Relaxed surfaces of KTe10Sc21Zr4As20 (C2/m)

Miller indices refer to the conventional cell with roughly a = 6.8 Å, b = 19.6 Å, c = 21.5 Å, beta = 90.0°. A slab's termination, or an adsorbate's site, needn't be the most stable one. Unless it was free, the lattice is the bulk crystal's, which may come from another functional.

A (203) slab (80 As, 4 K, 84 Sc, 40 Te and 16 Zr atoms), relaxed in r2SCAN with the first 81 atoms held:
224
Lattice="19.5562 0 0 -9.7781 23.8198 0 0 0 28.089" pbc="T T F"
Sc -5.871 16.088 11.799
Sc -1.943 16.082 11.808
Sc 1.943 16.082 11.808
Sc 5.871 16.088 11.799
Sc 9.778 16.083 11.815
As -3.912 17.973 12.161
As 0 17.978 12.163
As 3.912 17.973 12.161
As 7.821 17.974 12.162
As 11.736 17.974 12.162
Sc -5.865 19.875 12.513
Sc -1.957 19.875 12.513
Sc 1.957 19.875 12.513
Sc 5.865 19.875 12.513
Sc 9.778 19.875 12.513
As -7.821 21.775 12.863
As -3.912 21.777 12.865
As 0 21.771 12.863
As 3.912 21.777 12.865
As 7.821 21.775 12.863
Sc -5.871 23.661 13.227
Sc -1.943 23.667 13.218
Sc 1.943 23.667 13.218
Sc 5.871 23.661 13.227
Sc 9.778 23.667 13.211
As 1.956 1.758 13.567
As 5.869 1.756 13.562
As 9.778 1.755 13.569
As 13.687 1.756 13.562
As 17.6 1.758 13.567
Sc 0 3.684 13.907
Zr 3.91 3.66 13.909
Sc 7.844 3.684 13.909
Sc 11.712 3.684 13.909
Zr 15.646 3.66 13.909
Te -1.988 11.621 13.928
Te 1.988 11.621 13.928
Te 5.858 11.611 13.916
Te 9.778 11.603 13.907
Te 13.699 11.611 13.916
K 0 8.689 14.045
Te -1.988 5.757 14.161
Te 1.988 5.757 14.161
Te 5.858 5.766 14.173
Te 9.778 5.775 14.182
Te 13.699 5.766 14.173
Zr -3.91 13.718 14.18
Sc 0 13.694 14.182
Zr 3.91 13.718 14.18
Sc 7.844 13.694 14.18
Sc 11.712 13.694 14.18
As -5.869 15.621 14.527
As -1.956 15.62 14.522
As 1.956 15.62 14.522
As 5.869 15.621 14.527
As 9.778 15.623 14.52
Sc -3.907 17.537 14.862
Sc 0 17.531 14.878
Sc 3.907 17.537 14.862
Sc 7.835 17.53 14.871
Sc 11.721 17.53 14.871
As -5.866 19.421 15.224
As -1.958 19.422 15.226
As 1.958 19.422 15.226
As 5.866 19.421 15.224
As 9.778 19.427 15.226
Sc -7.822 21.323 15.576
Sc -3.913 21.323 15.576
Sc 0 21.323 15.576
Sc 3.913 21.323 15.576
Sc 7.822 21.323 15.576
As -5.866 23.225 15.928
As -1.958 23.223 15.927
As 1.958 23.223 15.927
As 5.866 23.225 15.928
As 9.778 23.219 15.926
Sc 1.943 1.296 16.281
Sc 5.871 1.289 16.29
Sc 9.778 1.295 16.274
Sc 13.685 1.289 16.29
Sc 17.613 1.296 16.281
Te 5.842 11.355 6.147
Te 13.715 11.355 6.147
Te -2.022 9.389 6.804
Te 2.022 9.389 6.804
Te 9.778 9.244 7.042
Sc 0 11.076 7.945
Sc 7.995 11.108 8.04
Sc 11.561 11.108 8.04
Zr -3.685 11.199 8.033
Zr 3.685 11.199 8.033
As -1.903 13.031 8.338
As 1.903 13.031 8.338
As 9.778 13.029 8.35
As 5.851 13.007 8.358
As 13.705 13.007 8.358
K 0 7.11 8.832
Sc -3.884 14.837 8.929
Sc 3.884 14.837 8.929
Sc 7.85 14.824 8.929
Sc 11.706 14.824 8.929
Sc 0 14.851 8.933
As -5.864 16.66 9.048
As -1.957 16.687 9.047
As 1.957 16.687 9.047
As 5.864 16.66 9.048
As 9.778 16.678 9.054
Sc -3.919 18.499 9.591
Sc 0 18.505 9.594
Sc 3.919 18.499 9.591
Sc 7.821 18.497 9.591
Sc 11.736 18.497 9.591
As -5.87 20.385 9.729
As -1.959 20.387 9.727
As 1.959 20.387 9.727
As 5.87 20.385 9.729
As 9.778 20.377 9.731
K 9.778 7.196 10.344
Sc -7.836 22.19 10.274
Sc -3.913 22.179 10.274
Sc 0 22.179 10.272
Sc 3.913 22.179 10.274
Sc 7.836 22.19 10.274
As 0 0.269 10.424
As 3.919 0.278 10.404
As 7.82 0.275 10.412
As 11.737 0.275 10.412
As 15.638 0.278 10.404
Te -3.911 10.175 10.617
Te 0 10.173 10.643
Te 3.911 10.175 10.617
Te 7.792 10.184 10.697
Te 11.765 10.184 10.697
Sc 1.952 2.068 10.937
Sc 9.778 2.075 10.936
Sc 17.605 2.068 10.937
Te 0 4.163 10.911
Te 7.797 4.156 10.915
Te 11.759 4.156 10.915
Zr 5.866 2.024 10.989
Zr 13.69 2.024 10.989
Te 3.934 4.163 10.982
Te 15.622 4.163 10.982
Sc -1.927 12.271 11.117
Sc 1.927 12.271 11.117
Zr 5.87 12.277 11.114
Sc 9.778 12.26 11.124
Zr 13.686 12.277 11.114
As -3.905 14.178 11.501
As 0 14.174 11.489
As 3.905 14.178 11.501
As 7.818 14.172 11.497
As 11.738 14.172 11.497
As 0 3.199 16.589
As 3.905 3.204 16.588
As 7.812 3.21 16.597
As 11.744 3.21 16.597
As 15.652 3.204 16.588
Sc -1.909 5.122 16.992
Sc 1.909 5.122 16.992
Zr 5.856 5.118 16.973
Sc 9.778 5.114 16.965
Zr 13.701 5.118 16.973
Te -3.93 13.212 17.094
Te 0 13.215 17.111
Te 3.93 13.212 17.094
Zr -5.859 15.348 17.099
Zr 5.859 15.348 17.099
Te 7.795 13.22 17.172
Te 11.761 13.22 17.172
Sc -1.933 15.291 17.15
Sc 1.933 15.291 17.15
Sc 9.778 15.298 17.152
Te 7.792 7.193 17.394
Te 11.764 7.193 17.394
Te 0 7.205 17.481
Te 3.901 7.202 17.513
Te 15.655 7.202 17.513
As -3.915 17.095 17.68
As 0 17.113 17.665
As 3.915 17.095 17.68
As 7.818 17.099 17.674
As 11.738 17.099 17.674
K 9.778 10.19 17.763
Sc -5.863 19.011 17.814
Sc -1.941 19.001 17.816
Sc 1.941 19.001 17.816
Sc 5.863 19.011 17.814
Sc 9.778 19.012 17.816
As -7.818 20.804 18.359
As -3.909 20.81 18.359
As 0 20.82 18.354
As 3.909 20.81 18.359
As 7.818 20.804 18.359
Sc -5.86 22.692 18.497
Sc -1.96 22.693 18.498
Sc 1.96 22.693 18.498
Sc 5.86 22.692 18.497
Sc 9.778 22.683 18.494
As 1.955 0.679 19.039
As 5.863 0.715 19.034
As 9.778 0.689 19.038
As 13.693 0.715 19.034
As 17.601 0.679 19.039
Sc 0 2.519 19.15
Sc 3.87 2.53 19.16
Sc 7.857 2.539 19.161
Sc 11.699 2.539 19.161
Sc 15.686 2.53 19.16
As 1.896 4.323 19.745
As 5.859 4.347 19.747
As 9.778 4.342 19.735
As 13.697 4.347 19.747
As 17.66 4.323 19.745
Sc 7.999 6.26 20.047
Sc 11.557 6.26 20.047
Zr 3.67 6.153 20.098
Zr 15.887 6.153 20.098
Sc 0 6.323 20.173
Te 9.778 8.12 21.055
Te -2.041 7.882 21.402
Te 2.041 7.882 21.402
Te 5.863 5.925 21.949
Te 13.693 5.925 21.949

A (101) slab (80 As, 4 K, 84 Sc, 40 Te and 16 Zr atoms), relaxed in r2SCAN with the first 122 atoms held:
224
Lattice="19.5562 0 0 0 22.5804 0 0 0 31.1998" pbc="T T F"
As 1.956 10.879 12.166
As 5.869 10.88 12.171
As 9.778 10.882 12.165
As 13.687 10.88 12.171
As 17.6 10.879 12.166
As 0 20.871 12.572
As 3.909 20.873 12.566
As 7.822 20.874 12.571
As 11.734 20.874 12.571
As 15.647 20.873 12.566
Sc 0 12.724 12.778
Sc 3.907 12.732 12.763
Sc 7.835 12.724 12.771
Sc 11.721 12.724 12.771
Sc 15.649 12.732 12.763
Zr 5.868 0.132 13.168
Zr 13.688 0.132 13.168
Sc 1.934 0.155 13.171
Sc 9.778 0.156 13.169
Sc 17.622 0.155 13.171
As 5.866 14.549 13.377
As 13.69 14.549 13.377
As 1.958 14.551 13.379
As 9.778 14.555 13.38
As 17.599 14.551 13.379
Te 0 2.19 13.726
Te 3.921 2.183 13.715
Te 7.791 2.175 13.701
Te 11.766 2.175 13.701
Te 15.636 2.183 13.715
K 9.778 5.096 13.984
Sc 0 16.386 13.984
Sc 3.913 16.386 13.984
Sc 7.822 16.386 13.984
Sc 11.735 16.386 13.984
Sc 15.643 16.386 13.984
Te 0 8.002 14.243
Te 3.921 8.009 14.253
Te 7.791 8.017 14.267
Te 11.766 8.017 14.267
Te 15.636 8.009 14.253
As 1.958 18.222 14.589
As 5.866 18.223 14.591
As 9.778 18.217 14.588
As 13.69 18.223 14.591
As 17.599 18.222 14.589
Sc 1.934 10.036 14.798
Sc 9.778 10.036 14.8
Sc 17.622 10.036 14.798
Zr 5.868 10.06 14.8
Zr 13.688 10.06 14.8
Sc 0 20.048 15.19
Sc 3.907 20.041 15.205
Sc 7.835 20.048 15.197
Sc 11.721 20.048 15.197
Sc 15.649 20.041 15.205
As 0 11.901 15.396
As 3.909 11.899 15.402
As 7.822 11.898 15.398
As 11.734 11.898 15.398
As 15.647 11.899 15.402
As 1.956 21.893 15.802
As 5.869 21.893 15.798
As 9.778 21.89 15.804
As 13.687 21.893 15.798
As 17.6 21.893 15.802
Sc 1.943 13.743 16.003
Sc 9.778 13.743 16.01
Sc 17.613 13.743 16.003
Sc 5.871 13.751 15.995
Sc 13.685 13.751 15.995
Sc 0 1.175 16.4
Zr 3.91 1.151 16.399
Sc 7.844 1.175 16.402
Sc 11.712 1.175 16.402
Zr 15.646 1.151 16.399
As 0 15.574 16.612
As 3.912 15.569 16.609
As 7.821 15.57 16.611
As 11.736 15.57 16.611
As 15.644 15.569 16.609
Te 1.988 3.194 16.933
Te 5.858 3.202 16.947
Te 13.699 3.202 16.947
Te 17.569 3.194 16.933
Te 9.778 3.209 16.957
K 0 6.115 17.216
Sc 1.957 17.405 17.216
Sc 5.865 17.405 17.216
Sc 9.778 17.405 17.216
Sc 13.691 17.405 17.216
Sc 17.6 17.405 17.216
Te 1.988 9.036 17.498
Te 5.858 9.028 17.485
Te 9.778 9.021 17.474
Te 13.699 9.028 17.485
Te 17.569 9.036 17.498
As 0 19.237 17.82
As 3.912 19.242 17.822
As 7.821 19.241 17.821
As 11.736 19.241 17.821
As 15.644 19.242 17.822
Sc 0 11.055 18.031
Zr 3.91 11.079 18.032
Sc 7.844 11.056 18.029
Sc 11.712 11.056 18.029
Zr 15.646 11.079 18.032
Sc 1.943 21.067 18.429
Sc 5.871 21.06 18.437
Sc 9.778 21.067 18.422
Sc 13.685 21.06 18.437
Sc 17.613 21.067 18.429
As 1.956 12.917 18.629
As 5.869 12.918 18.634
As 9.778 12.92 18.628
As 13.687 12.918 18.634
As 17.6 12.917 18.629
As 0 0.329 19.035
As 3.909 0.331 19.029
As 7.822 0.332 19.034
As 11.734 0.332 19.034
As 15.647 0.331 19.029
Te 3.921 8.92 6.502
Te 15.636 8.92 6.502
Te 7.735 6.901 6.796
Te 11.821 6.901 6.796
Te 0 6.664 7.057
Sc 9.778 8.286 8.221
Sc 1.787 8.361 8.344
Zr 6.106 8.45 8.315
Zr 13.45 8.45 8.315
Sc 17.769 8.361 8.344
As 0 10.202 8.916
As 3.92 10.189 8.914
As 7.882 10.211 8.909
As 11.674 10.211 8.909
As 15.636 10.189 8.914
Sc 1.925 11.909 9.73
Sc 5.908 11.913 9.731
Sc 9.778 11.922 9.739
Sc 13.648 11.913 9.731
Sc 17.631 11.909 9.73
K 0 4.486 9.875
As 0 13.723 10.121
As 3.916 13.697 10.12
As 7.823 13.731 10.121
As 11.733 13.731 10.121
As 15.641 13.697 10.12
Te 5.873 7.054 10.733
Te 13.684 7.054 10.733
Te 9.778 7.038 10.764
Te 1.998 7.056 10.842
Te 17.558 7.056 10.842
Sc 1.96 15.444 10.909
Sc 5.862 15.446 10.91
Sc 13.695 15.446 10.91
Sc 17.596 15.444 10.909
Sc 9.778 15.452 10.913
As 0 17.292 11.305
As 3.909 17.301 11.303
As 7.817 17.307 11.303
As 11.739 17.307 11.303
As 15.647 17.301 11.303
Sc 7.868 9.034 11.543
Sc 11.688 9.034 11.543
Sc 0 9.046 11.564
Zr 3.928 9.058 11.565
Zr 15.628 9.058 11.565
Sc 1.943 19.013 12.102
Sc 5.862 19.01 12.101
Sc 9.778 19 12.1
Sc 13.694 19.01 12.101
Sc 17.613 19.013 12.102
Sc 0 14.791 19.1
Sc 3.916 14.781 19.099
Sc 7.835 14.779 19.097
Sc 11.721 14.779 19.097
Sc 15.641 14.781 19.099
Zr 5.85 2.153 19.635
Sc 9.778 2.165 19.636
Zr 13.706 2.153 19.635
Sc 1.91 2.177 19.657
Sc 17.646 2.177 19.657
As 1.961 16.484 19.896
As 5.869 16.49 19.897
As 9.778 16.5 19.895
As 13.687 16.49 19.897
As 17.595 16.484 19.896
Sc 0 18.339 20.287
Sc 3.916 18.346 20.29
Sc 7.818 18.347 20.291
Sc 11.738 18.347 20.291
Sc 15.64 18.346 20.29
Te 0 4.173 20.435
Te 7.78 4.155 20.357
Te 11.777 4.155 20.357
Te 3.905 4.157 20.467
Te 15.651 4.157 20.467
As 1.955 20.06 21.079
As 5.862 20.095 21.08
As 9.778 20.069 21.079
As 13.694 20.095 21.08
As 17.601 20.06 21.079
K 9.778 6.725 21.325
Sc 0 21.869 21.46
Sc 3.87 21.878 21.469
Sc 7.853 21.882 21.47
Sc 11.703 21.882 21.47
Sc 15.686 21.878 21.469
As 1.896 1 22.291
As 5.858 1.022 22.286
As 9.778 1.009 22.284
As 13.698 1.022 22.286
As 17.66 1 22.291
Zr 3.672 2.761 22.885
Zr 15.884 2.761 22.885
Sc 7.991 2.85 22.855
Sc 11.565 2.85 22.855
Sc 0 2.925 22.979
Te 9.778 4.547 24.143
Te 2.043 4.31 24.404
Te 17.513 4.31 24.404
Te 5.857 2.291 24.698
Te 13.699 2.291 24.698

A (111) slab (80 As, 4 K, 84 Sc, 40 Te and 16 Zr atoms), relaxed in r2SCAN with the first 80 atoms held:
224
Lattice="20.6971 0 0 2.2238 22.4706 0 0 0 27.8329" pbc="T T F"
Sc 4.435 8.858 11.714
Sc 14.783 8.858 11.714
As 6.652 10.483 11.753
As 17.001 10.483 11.753
Sc 8.869 12.099 11.797
Sc 19.218 12.099 11.797
As 11.09 13.733 11.829
As 21.439 13.733 11.829
Zr 2.956 15.361 11.875
Zr 13.305 15.361 11.875
Te 5.169 17.204 11.967
Te 15.517 17.204 11.967
Te 7.387 0.14 12.696
Te 17.736 0.14 12.696
Sc 9.588 1.967 12.776
Sc 19.937 1.967 12.776
As 1.478 3.617 12.822
As 11.827 3.617 12.822
Sc 3.699 5.259 12.875
Sc 14.048 5.259 12.875
As 5.913 6.867 12.902
As 16.261 6.867 12.902
Sc 8.132 8.492 12.942
Sc 18.481 8.492 12.942
As 10.352 10.117 12.981
As 20.7 10.117 12.981
Sc 2.217 11.726 13.008
Sc 12.565 11.726 13.008
As 4.438 13.367 13.062
As 14.786 13.367 13.062
Sc 6.676 15.017 13.107
Sc 17.025 15.017 13.107
Te 8.877 16.844 13.187
Te 19.226 16.844 13.187
Te 2.971 22.251 13.916
Te 13.319 22.251 13.916
Zr 2.96 1.623 14.008
Zr 13.308 1.623 14.008
As 5.174 3.251 14.054
As 15.523 3.251 14.054
Sc 7.395 4.885 14.087
Sc 17.744 4.885 14.087
As 9.612 6.501 14.13
As 19.961 6.501 14.13
Sc 1.481 8.126 14.17
Sc 11.83 8.126 14.17
As 3.697 9.753 14.206
As 14.046 9.753 14.206
Sc 5.926 11.366 14.249
Sc 16.275 11.366 14.249
As 8.133 12.999 14.282
As 18.482 12.999 14.282
Sc 10.331 14.655 14.321
Sc 20.68 14.655 14.321
Te 2.229 16.47 14.427
Te 12.578 16.47 14.427
Te 6.633 21.897 15.118
Te 16.981 21.897 15.118
Sc 6.652 1.233 15.236
Sc 17.001 1.233 15.236
As 8.87 2.885 15.282
As 19.219 2.885 15.282
Sc 0.734 4.528 15.327
Sc 11.083 4.528 15.327
As 2.956 6.135 15.359
As 13.305 6.135 15.359
Sc 5.174 7.761 15.396
Sc 15.523 7.761 15.396
As 7.392 9.382 15.436
As 17.74 9.382 15.436
Sc 9.598 11.003 15.468
Sc 19.947 11.003 15.468
As 1.476 12.636 15.515
As 11.825 12.636 15.515
Zr 3.696 14.264 15.558
Zr 14.045 14.264 15.558
Te 5.881 16.101 15.655
Te 16.229 16.101 15.655
K 8.135 18.813 16.01
K 18.483 18.813 16.01
Te 4.39 17.261 7.225
Te 14.753 17.257 7.221
Te 3.064 2.761 7.278
As 7.599 5.13 7.839
As 17.978 5.196 7.829
As 1.621 8.278 7.938
As 11.939 8.258 7.923
As 5.952 11.463 7.997
As 16.285 11.459 7.992
As 10.32 14.551 8.021
As 20.654 14.556 8.024
Zr 16.016 3.718 8.059
Zr 5.528 3.559 8.156
Sc 9.849 6.609 8.191
Sc 20.238 6.701 8.215
Sc 3.858 9.788 8.271
Sc 14.179 9.784 8.264
Sc 8.183 12.984 8.317
Sc 18.527 12.979 8.314
Sc 2.122 16.06 8.25
Sc 12.476 16.068 8.252
Te 17.057 1.336 8.72
Te 6.792 1.26 8.861
Te 8.016 17.605 8.885
Te 18.362 17.68 8.968
As 11.236 4.639 9.094
Sc 8.949 3.208 9.235
Sc 19.316 3.231 9.25
As 0.787 4.745 9.209
As 5.236 7.878 9.222
As 15.572 7.876 9.211
Sc 2.961 6.407 9.309
As 9.603 11.109 9.312
As 19.947 11.105 9.313
Sc 13.274 6.448 9.353
Sc 7.322 9.638 9.39
Sc 17.662 9.646 9.392
As 3.632 14.326 9.438
As 13.986 14.334 9.442
Zr 5.74 16.142 9.435
Zr 16.104 16.157 9.437
Sc 1.345 12.824 9.474
Sc 11.7 12.826 9.476
Te 20.758 0.952 10.012
Te 10.438 0.925 10.071
K 9.709 20.338 10.133
K 20.302 20.416 10.068
Zr 2.303 2.753 10.197
As 14.822 4.334 10.271
As 4.527 4.373 10.414
Sc 6.749 6.01 10.415
Sc 17.064 6.026 10.444
As 8.907 7.614 10.422
As 19.23 7.632 10.434
Sc 11.117 9.213 10.43
Sc 21.474 9.214 10.444
Zr 12.531 2.775 10.5
As 2.95 10.842 10.504
As 13.298 10.837 10.503
Sc 5.181 12.431 10.481
Sc 15.527 12.433 10.477
As 17.669 14.126 10.545
Sc 9.522 15.77 10.476
Sc 19.868 15.779 10.477
Te 11.83 17.533 10.541
Te 22.186 17.526 10.542
As 7.32 14.123 10.551
Te 3.681 0.544 11.371
Te 14.045 0.529 11.365
Sc 5.951 2.316 11.607
Sc 16.286 2.327 11.584
As 8.164 3.977 11.643
As 18.486 3.98 11.628
Sc 10.356 5.641 11.68
Sc 20.71 5.631 11.704
As 2.235 7.227 11.719
As 12.572 7.232 11.737
Zr 10.402 0.922 16.442
Te 10.459 21.534 16.423
As 2.301 2.482 16.532
As 12.65 2.483 16.527
Te 20.757 21.529 16.524
Sc 4.456 4.148 16.648
Sc 14.832 4.188 16.612
As 6.657 5.759 16.599
As 17.018 5.782 16.596
Zr 0.149 0.783 16.674
Sc 8.813 7.424 16.691
Sc 19.174 7.432 16.689
As 11.056 8.974 16.68
As 21.415 8.988 16.673
Sc 2.898 10.578 16.72
Sc 13.243 10.579 16.715
As 5.134 12.265 16.728
As 15.481 12.267 16.726
Sc 7.389 13.859 16.68
Sc 17.74 13.859 16.683
Te 9.544 15.666 17.094
Te 19.892 15.67 17.096
Sc 8.162 3.777 17.597
Sc 18.609 3.78 17.618
Sc 3.934 0.392 17.719
Sc 14.354 0.515 17.712
As 6.01 2.232 17.738
As 16.349 2.289 17.698
Sc 2.29 6.971 17.722
Sc 12.646 6.992 17.717
As 10.326 5.45 17.834
As 20.709 5.497 17.798
Te 14.157 21.252 17.813
As 4.367 8.705 17.89
As 14.712 8.72 17.891
As 8.808 11.972 17.93
As 19.165 11.979 17.929
Zr 11.061 13.371 17.874
Zr 21.419 13.38 17.872
Sc 6.603 10.309 18.047
Sc 16.961 10.324 18.046
Te 3.817 21.38 18.089
Te 2.934 15.225 18.3
Te 13.278 15.217 18.303
Sc 11.937 3.722 18.745
Sc 7.516 0.369 18.791
Sc 17.818 0.48 18.826
Sc 1.438 3.629 18.773
Sc 16.167 6.861 18.841
Sc 5.774 6.825 18.858
Sc 10.072 9.971 18.92
Sc 20.44 9.984 18.915
As 20.013 2.004 19.03
As 9.783 2.104 19.111
As 3.663 5.121 19.099
As 14.066 5.173 19.108
Sc 4.113 12.816 19.141
Sc 14.451 12.804 19.14
As 8.026 8.271 19.172
As 18.396 8.3 19.17
As 1.929 11.425 19.254
As 12.262 11.415 19.254
Te 7.629 21.316 19.56
Te 17.834 21.534 19.709
Te 12.549 22.168 19.914
Te 6.217 11.8 20.493
Te 16.572 11.829 20.491

A (130) slab (60 As, 3 K, 63 Sc, 30 Te and 12 Zr atoms), relaxed in r2SCAN:
168
Lattice="14.1046 0 0 0.0111 21.5347 0 0 0 29.4103" pbc="T T F"
Te 3.788 5.055 6.97
As 3.608 13.574 7.267
Te 6.552 16.894 7.526
Sc 3.813 16.124 7.694
As 11.988 15.445 8.014
As 12.046 6.32 8.211
Te 0.247 3.027 8.305
Sc 4.038 7.579 8.289
Te 2.127 18.286 8.311
As 6.029 9.21 8.525
Sc 12.068 10.815 8.566
Sc 5.825 13.898 8.632
As 14.098 12.217 8.741
As 8.204 15.134 8.727
Sc 6.048 4.684 8.764
Zr 13.823 16.929 8.905
As 8.191 6.015 9.211
Sc 14.074 7.553 9.169
As 2.189 9.057 9.389
Te 10.399 2.673 9.549
Sc 2.313 4.4 9.54
Sc 7.983 10.64 9.46
Sc 2.121 13.699 9.453
As 10.173 12.205 9.595
Zr 10.292 16.659 9.606
Sc 10.386 7.35 9.936
Zr 12.561 4.391 10.018
Te 12.242 18.843 10.037
K 0.613 0.075 10.23
Sc 4.343 10.548 10.169
Sc 12.452 13.808 10.217
As 4.249 15.377 10.154
As 4.438 6.003 10.373
Te 6.537 2.593 10.513
As 12.459 9.135 10.494
Sc 6.456 16.914 10.52
As 6.402 12.286 10.693
Sc 6.628 7.546 10.799
Te 8.648 18.69 10.834
As 0.482 15.453 10.892
Sc 0.555 10.711 10.991
As 0.627 5.905 11.079
Zr 8.809 4.26 11.217
Sc 8.58 13.818 11.271
As 8.738 9.097 11.398
Sc 2.661 17.11 11.387
Te 2.83 2.555 11.6
As 2.701 12.251 11.593
Sc 2.727 7.549 11.744
As 10.785 15.412 11.816
Te 4.859 18.835 11.845
As 10.945 5.844 12.002
Sc 10.828 10.747 11.962
As 4.898 9.127 12.333
Sc 4.795 13.887 12.267
Te 13.078 2.625 12.436
Sc 4.991 4.276 12.369
Sc 12.953 17.133 12.448
As 12.998 12.343 12.508
Sc 13.063 7.497 12.663
As 6.984 15.497 12.743
Sc 7.034 10.728 12.92
Te 1.03 18.949 12.861
As 7.153 5.9 12.969
Sc 1.028 13.911 13.133
Sc 1.163 4.279 13.243
As 1.081 9.146 13.199
Zr 9.122 17.119 13.317
As 9.189 12.359 13.438
Te 9.26 2.534 13.56
Sc 9.304 7.485 13.559
As 3.154 15.595 13.662
Sc 3.246 10.728 13.807
As 3.319 5.925 13.909
Te 11.271 18.927 13.874
Sc 11.374 13.916 14.034
As 11.417 9.142 14.111
Sc 11.492 4.252 14.191
Zr 5.308 17.186 14.291
As 5.383 12.36 14.399
Sc 5.486 7.543 14.467
Te 5.509 2.547 14.635
As 13.507 15.596 14.605
Sc 13.563 10.76 14.705
K 13.569 21.528 14.705
As 13.619 5.924 14.805
Te 7.513 18.974 14.775
Sc 7.536 13.978 14.943
As 7.638 9.161 15.011
Zr 7.714 4.335 15.12
Sc 1.529 17.269 15.22
As 1.605 12.379 15.3
Sc 1.647 7.604 15.376
Te 1.751 2.594 15.537
As 9.703 15.596 15.502
Sc 9.775 10.792 15.603
As 9.867 5.925 15.748
Te 3.762 18.987 15.85
Sc 3.718 14.035 15.851
As 3.833 9.161 15.972
Zr 3.9 4.402 16.094
As 11.941 12.375 16.212
Sc 11.859 17.242 16.167
Sc 11.994 7.61 16.277
As 5.869 15.621 16.441
Te 11.992 2.571 16.549
Sc 5.987 10.793 16.49
As 6.037 6.024 16.667
Sc 14.063 14.024 16.748
As 0.024 9.178 16.902
Sc 0.068 4.387 16.963
Sc 8.031 17.244 17.041
Te 14.048 18.896 16.974
Sc 8.227 7.634 17.143
As 8.124 12.394 17.078
Sc 2.193 10.774 17.448
As 2.077 15.676 17.408
Te 8.163 2.685 17.565
As 2.237 6.109 17.594
Sc 10.295 13.971 17.666
As 10.321 9.269 17.818
Te 10.191 18.966 17.811
Sc 10.361 4.411 18.024
As 4.284 12.423 18.012
Sc 4.441 7.702 18.139
Zr 4.213 17.26 18.193
As 12.395 15.616 18.332
Sc 12.466 10.81 18.419
As 12.54 6.068 18.518
Te 4.374 2.831 18.577
Sc 6.394 13.974 18.611
As 6.619 9.235 18.717
Sc 6.566 4.607 18.89
As 0.563 12.386 18.916
Te 6.485 18.928 18.897
As 8.583 15.517 19.037
Sc 0.569 7.712 19.194
Sc 8.678 10.972 19.241
K 12.408 21.446 19.18
As 8.773 6.144 19.256
Te 0.779 2.678 19.373
Zr 0.46 17.129 19.392
Sc 2.636 14.171 19.474
Zr 2.729 4.862 19.804
As 2.848 9.316 19.816
Sc 10.708 17.12 19.871
Te 2.623 18.848 19.861
Sc 10.901 7.822 19.957
Sc 5.038 10.881 19.95
As 10.833 12.464 20.022
Sc 13.052 13.968 20.242
As 4.831 15.505 20.199
Zr 13.303 4.592 20.505
Sc 6.974 16.837 20.647
As 4.818 6.387 20.683
As 13.028 9.304 20.67
Sc 7.196 7.623 20.778
Sc 0.954 10.706 20.844
As 6.992 12.31 20.886
Te 10.894 3.235 21.099
Sc 8.983 13.942 21.122
Te 12.775 18.494 21.105
As 0.976 15.201 21.199
As 1.033 6.076 21.396
Sc 9.209 5.397 21.716
Te 6.469 4.627 21.885
As 9.413 7.947 22.143
Te 9.234 16.466 22.44

A (110) slab (40 As, 2 K, 42 Sc, 20 Te and 8 Zr atoms), relaxed in r2SCAN with the first 68 atoms held:
112
Lattice="10.3486 0 0 0.005 21.5347 0 0 0 31.3014" pbc="T T F"
Te 8.165 2.692 12.017
Sc 8.119 7.632 12.015
As 8.133 12.328 12.024
Sc 8.112 17.059 12.015
As 5.913 6.057 12.448
Sc 5.913 10.759 12.449
As 5.914 15.461 12.45
K 5.916 21.526 12.449
Sc 3.715 4.458 12.883
As 3.694 9.19 12.874
Sc 3.708 13.886 12.883
Te 3.662 18.825 12.882
Te 1.468 2.688 13.299
Sc 1.48 7.64 13.307
As 1.478 12.327 13.302
Zr 1.477 17.037 13.312
As 9.608 6.052 13.723
Sc 9.611 10.758 13.73
As 9.606 15.464 13.735
Sc 7.369 4.457 14.15
As 7.393 9.189 14.156
Sc 7.379 13.885 14.155
Te 7.418 18.824 14.183
Te 5.168 2.683 14.594
Sc 5.176 7.627 14.575
As 5.173 12.322 14.587
Sc 5.175 17.059 14.585
As 2.955 6.052 15.009
Sc 2.955 10.757 15.01
As 2.956 15.462 15.012
Zr 0.741 4.478 15.429
As 0.737 9.188 15.438
Sc 0.744 13.875 15.436
Te 0.731 18.827 15.436
Te 8.877 2.686 15.866
Sc 8.864 7.639 15.865
As 8.871 12.326 15.864
Zr 8.867 17.035 15.873
As 6.652 6.051 16.29
Sc 6.653 10.756 16.291
As 6.653 15.461 16.293
Sc 4.433 4.454 16.717
As 4.435 9.191 16.714
Sc 4.432 13.886 16.727
Te 4.44 18.83 16.708
Te 2.19 2.689 17.118
Sc 2.229 7.628 17.146
As 2.215 12.324 17.146
Sc 2.239 17.056 17.152
As 0.002 6.049 17.567
Sc 10.346 10.755 17.571
As 10.349 15.461 17.578
Zr 8.131 4.477 17.989
As 8.13 9.186 17.999
Sc 8.128 13.873 17.995
Te 8.14 18.825 18.003
Te 5.946 2.688 18.42
Sc 5.9 7.627 18.419
As 5.914 12.323 18.427
Sc 5.893 17.055 18.418
As 3.694 6.052 18.851
Sc 3.695 10.754 18.852
As 3.695 15.456 18.853
K 3.697 21.522 18.852
Sc 1.496 4.454 19.287
As 1.475 9.186 19.277
Sc 1.489 13.882 19.286
Te 1.443 18.821 19.285
Te 9.775 17.606 7.054
Te 2.813 16.327 7.636
Sc 7.405 16.825 8.365
As 5.14 15.327 8.561
Sc 2.881 13.757 9.276
As 0.722 12.19 9.442
Zr 0.504 16.701 9.482
As 8.727 15.264 9.943
Te 6.531 18.798 10.089
Sc 8.943 10.629 10.173
As 6.702 9.091 10.28
Sc 6.459 13.865 10.486
As 4.391 12.229 10.738
Sc 4.444 16.946 10.763
Sc 4.535 7.572 10.993
As 2.223 5.922 11.113
As 2.177 15.43 11.209
Sc 2.12 10.827 11.288
Te 0.052 18.744 11.317
As 0.031 9.095 11.593
Sc 10.334 13.787 11.583
Zr 0.075 4.474 11.843
Zr 9.533 17.039 19.458
Sc 9.623 7.726 19.718
As 9.577 12.418 19.708
Te 9.556 2.769 19.984
Sc 7.488 10.686 20.013
As 7.431 6.084 20.092
As 7.385 15.591 20.188
Sc 5.073 13.941 20.308
Sc 5.164 4.567 20.538
As 5.217 9.285 20.564
Sc 3.149 7.648 20.815
As 2.906 12.422 21.021
Sc 0.665 10.884 21.128
Te 3.077 2.715 21.213
As 0.881 6.249 21.359
Zr 9.104 4.812 21.82
As 8.886 9.323 21.86
Sc 6.727 7.756 22.025
As 4.469 6.186 22.74
Sc 2.203 4.688 22.937
Te 6.795 5.186 23.665
Te 10.182 3.907 24.248
